Relaxed structures: Pm-3m SrTiO3(100) on R-3m NaYS2(10-14)

2 cells of SrTiO3(100) on 1 of NaYS2(10-14), with [010] along [1-210]; the film is strained by +2.4% and +1.5% in the plane and −0.9% along its normal. The learned potential PET-MAD placed the film on the substrate, for up to three pairs of terminations. DFT then relaxed up to 6 Å on each side of the interface, with the rest of the substrate held and the rest of the film rigid, and the same atoms of each slab alone.

The interface (7 Na, 30 O, 14 S, 10 Sr, 10 Ti and 7 Y atoms), relaxed in r2SCAN+rVV10:
78
Lattice="3.9587 0 0 0 7.9919 0 0 0 50.4" pbc="T T F"
S 1.982 6.346 6.88
Na 0.003 4.247 7.001
S 1.98 2.053 7.078
Y 0.002 0.126 7.163
S 0 0.292 9.804
Y 1.979 2.21 9.809
Na 1.978 6.169 9.797
S 3.958 4.085 9.899
Na 0 0.148 12.64
S 1.979 2.248 12.569
Y 0 4.144 12.64
S 1.979 6.041 12.711
S 0 4.208 15.382
S 0 0.01 15.523
Na 1.979 2.109 15.452
Y 1.979 6.105 15.452
S 1.979 6.169 18.194
Y 0 0.074 18.265
S 1.979 1.971 18.335
Na 0 4.07 18.265
S 0.001 0.117 20.978
Na 1.979 5.956 21.018
Y 1.98 2.047 21.057
S 0.001 3.87 21.358
S 1.992 1.901 23.762
S 1.984 5.763 23.768
Na 3.955 7.825 23.841
Y 3.936 3.893 24.386
O 1.998 3.808 26.067
Ti 1.877 1.917 26.192
O 0.021 1.987 26.182
O 0.018 5.699 26.162
Ti 1.891 6.001 26.155
O 1.949 7.828 26.294
O 2.008 1.869 28.092
Sr 3.893 3.936 28.103
O 2.002 5.759 28.093
Sr 3.889 7.925 28.095
O 0.011 1.837 30.02
Ti 1.911 1.946 30.028
O 1.975 3.821 30.047
O 0.01 5.847 30.02
Ti 1.91 5.935 30.009
O 1.975 7.821 29.992
O 1.97 1.859 31.948
Sr 3.95 3.857 31.948
O 1.97 5.855 31.948
Sr 3.95 7.853 31.948
Ti 1.97 1.859 33.881
O 3.95 1.859 33.881
O 1.97 3.857 33.881
Ti 1.97 5.855 33.881
O 3.95 5.855 33.881
O 1.97 7.853 33.881
O 1.97 1.859 35.815
Sr 3.95 3.857 35.815
O 1.97 5.855 35.815
Sr 3.95 7.853 35.815
Ti 1.97 1.859 37.749
O 3.95 1.859 37.749
O 1.97 3.857 37.749
Ti 1.97 5.855 37.749
O 3.95 5.855 37.749
O 1.97 7.853 37.749
Sr 3.956 3.86 39.612
Sr 3.956 7.856 39.612
O 1.967 1.857 39.662
O 1.967 5.853 39.662
O 3.948 1.86 41.609
O 1.975 3.855 41.613
O 3.948 5.856 41.609
O 1.975 7.851 41.613
Ti 1.988 1.87 41.66
Ti 1.988 5.866 41.66
Sr 0.009 3.867 43.292
Sr 0.009 7.863 43.292
O 1.961 1.854 43.533
O 1.961 5.849 43.533

The strained slab of Pm-3m SrTiO3(100) alone (30 O, 10 Sr and 10 Ti atoms), relaxed in r2SCAN+rVV10:
50
Lattice="3.9587 0 0 0 7.9919 0 0 0 30.72" pbc="T T F"
O 0.051 1.816 6.686
O 1.999 3.776 6.713
O 0.051 5.812 6.686
O 1.999 7.771 6.713
Ti 1.892 1.96 6.772
Ti 1.892 5.956 6.772
Sr 3.907 3.919 8.478
Sr 3.907 7.915 8.478
O 2 1.815 8.594
O 2 5.811 8.594
O 0.016 1.835 10.532
Ti 1.903 1.949 10.542
O 1.98 3.815 10.531
O 0.016 5.831 10.532
Ti 1.903 5.945 10.542
O 1.98 7.811 10.531
O 1.969 1.86 12.453
Sr 3.948 3.858 12.453
O 1.969 5.856 12.453
Sr 3.948 7.854 12.453
Ti 1.969 1.86 14.387
O 3.948 1.86 14.387
O 1.969 3.858 14.387
Ti 1.969 5.856 14.387
O 3.948 5.856 14.387
O 1.969 7.854 14.387
O 1.969 1.86 16.321
Sr 3.948 3.858 16.321
O 1.969 5.856 16.321
Sr 3.948 7.854 16.321
Ti 1.969 1.86 18.255
O 3.948 1.86 18.255
O 1.969 3.858 18.255
Ti 1.969 5.856 18.255
O 3.948 5.856 18.255
O 1.969 7.854 18.255
Sr 3.955 3.86 20.117
Sr 3.955 7.856 20.117
O 1.965 1.858 20.168
O 1.965 5.854 20.168
O 3.946 1.861 22.114
O 1.974 3.855 22.118
O 3.946 5.857 22.114
O 1.974 7.851 22.118
Ti 1.986 1.871 22.166
Ti 1.986 5.867 22.166
Sr 0.007 3.868 23.798
Sr 0.007 7.864 23.798
O 1.959 1.854 24.039
O 1.959 5.85 24.039

The interface (7 Na, 30 O, 14 S, 10 Sr, 10 Ti and 7 Y atoms), relaxed in r2SCAN+rVV10:
78
Lattice="3.9587 0 0 0 7.9919 0 0 0 50.4" pbc="T T F"
S 1.982 6.346 6.752
Na 0.003 4.247 6.873
Y 0.002 0.126 7.036
S 1.98 2.053 6.95
S 0 0.292 9.676
Y 1.979 2.21 9.681
Na 1.978 6.169 9.67
S 3.958 4.085 9.771
S 1.979 2.248 12.442
Na 0 0.148 12.513
Y 0 4.144 12.513
S 1.979 6.041 12.584
Na 1.979 2.109 15.325
S 0 4.208 15.254
Y 1.979 6.105 15.325
S 0 0.01 15.396
Y 0 0.074 18.137
Na 0 4.07 18.137
S 1.979 6.169 18.066
S 1.979 1.971 18.208
S 0.001 0.14 20.876
Y 1.98 2.041 20.933
Na 1.98 6.005 20.929
S 0.001 3.903 21.068
S 1.981 2.077 23.693
S 1.981 5.867 23.729
Na 0 7.935 23.798
Y 0.001 4.026 23.885
O 0.008 3.946 26.172
O 0.002 7.97 26.35
Sr 1.966 1.973 26.536
Sr 1.966 6.069 26.547
Ti 3.946 0.047 28.194
O 3.956 1.989 28.249
O 1.988 3.982 28.187
Ti 3.928 4.03 28.194
O 3.956 5.944 28.235
O 1.979 7.989 28.293
O 0.006 3.972 30.14
Sr 1.97 1.987 30.21
Sr 1.97 6.017 30.21
O 0.001 7.957 30.186
O 3.957 1.983 32.084
O 1.978 3.981 32.084
Ti 3.957 3.981 32.084
O 3.957 5.979 32.084
O 1.978 7.977 32.084
Ti 3.957 7.977 32.084
Sr 1.978 1.983 34.018
O 3.957 3.981 34.018
Sr 1.978 5.979 34.018
O 3.957 7.977 34.018
O 3.957 1.983 35.952
O 1.978 3.981 35.952
Ti 3.957 3.981 35.952
O 3.957 5.979 35.952
O 1.978 7.977 35.952
Ti 3.957 7.977 35.952
Sr 1.978 1.983 37.886
O 3.957 3.981 37.886
Sr 1.978 5.979 37.886
O 3.957 7.977 37.886
O 2.011 0.014 39.807
O 0.018 2.03 39.808
Ti 3.882 3.894 39.791
O 2.011 4.01 39.807
O 0.018 6.026 39.808
Ti 3.882 7.89 39.791
O 0.03 0.026 41.74
O 0.03 4.022 41.74
Sr 1.929 1.92 41.853
Sr 1.929 5.916 41.853
O 0.03 2.06 43.631
Ti 3.878 3.884 43.562
O 0.03 6.056 43.631
Ti 3.878 7.88 43.562
O 2.04 0.026 43.656
O 2.04 4.022 43.656

The strained slab of Pm-3m SrTiO3(100) alone (30 O, 10 Sr and 10 Ti atoms), relaxed in r2SCAN+rVV10:
50
Lattice="3.9587 0 0 0 7.9919 0 0 0 30.72" pbc="T T F"
O 3.948 0.014 6.679
O 3.948 4.013 6.679
Sr 1.994 1.913 6.918
Sr 1.992 5.911 6.917
O 3.957 1.988 8.604
Ti 0.02 3.914 8.557
O 1.972 3.964 8.606
O 3.957 5.984 8.606
Ti 0.019 7.91 8.559
O 1.973 7.961 8.607
O 3.954 3.991 10.545
O 3.954 7.988 10.544
Sr 1.988 1.954 10.601
Sr 1.988 5.948 10.601
O 0.003 1.978 12.464
Ti 0.003 3.975 12.464
O 1.983 3.975 12.464
O 0.003 5.973 12.464
Ti 0.003 7.971 12.464
O 1.983 7.971 12.464
Sr 1.983 1.978 14.398
O 0.003 3.975 14.398
Sr 1.983 5.973 14.398
O 0.003 7.971 14.398
O 0.003 1.978 16.332
Ti 0.003 3.975 16.332
O 1.983 3.975 16.332
O 0.003 5.973 16.332
Ti 0.003 7.971 16.332
O 1.983 7.971 16.332
Sr 1.983 1.978 18.266
O 0.003 3.975 18.266
Sr 1.983 5.973 18.266
O 0.003 7.971 18.266
O 2.016 0.008 20.187
O 0.023 2.024 20.188
Ti 3.887 3.888 20.171
O 2.016 4.004 20.187
O 0.023 6.02 20.188
Ti 3.887 7.884 20.171
O 0.035 0.02 22.12
O 0.035 4.016 22.12
Sr 1.935 1.914 22.233
Sr 1.935 5.91 22.233
Ti 3.883 3.878 23.942
Ti 3.883 7.874 23.942
O 2.045 0.02 24.036
O 0.035 2.054 24.011
O 2.045 4.016 24.036
O 0.035 6.05 24.011
